Relaxed surfaces of PtSb (P63/mmc)

Miller indices refer to the conventional cell with roughly a = 4.2 Å, c = 5.5 Å. A slab's termination, or an adsorbate's site, needn't be the most stable one. Unless it was free, the lattice is the bulk crystal's, which may come from another functional.

A (11-20) slab (8 Pt and 8 Sb atoms), relaxed in RPBE:
16
Lattice="5.588 0 0 0 7.3684 0 0 0 20.6612" pbc="T T F"
Sb 4.191 2.323 7.112
Sb 1.397 5.046 7.112
Pt 0 0 7.492
Pt 2.794 0 7.492
Pt 0 3.684 9.172
Pt 2.794 3.684 9.172
Sb 1.397 1.296 9.349
Sb 4.191 6.072 9.349
Sb 4.191 2.388 11.312
Sb 1.397 4.98 11.312
Pt 0 0 11.489
Pt 2.794 0 11.489
Pt 0 3.684 13.169
Pt 2.794 3.684 13.169
Sb 1.397 1.362 13.549
Sb 4.191 6.007 13.549

A (11-20) slab with H added as an adsorbate (1 H, 8 Pt and 8 Sb atoms), relaxed in RPBE with the first 8 atoms held:
17
Lattice="5.588 0 0 0 7.3684 0 0 0 20.6612" pbc="T T F"
Sb 4.191 2.323 5.862
Sb 1.397 5.046 5.862
Pt 0 0 6.242
Pt 2.794 0 6.242
Pt 0 3.684 7.922
Pt 2.794 3.684 7.922
Sb 1.397 1.296 8.099
Sb 4.191 6.072 8.099
Sb 1.399 4.99 10.015
Sb 4.2 2.433 10.142
Pt 2.782 0.029 10.24
Pt 5.572 0.004 10.243
Pt 2.802 3.827 12.035
Pt 5.579 3.849 12.045
Sb 1.386 1.411 12.249
Sb 4.18 6.186 12.41
H 1.403 4.459 12.931
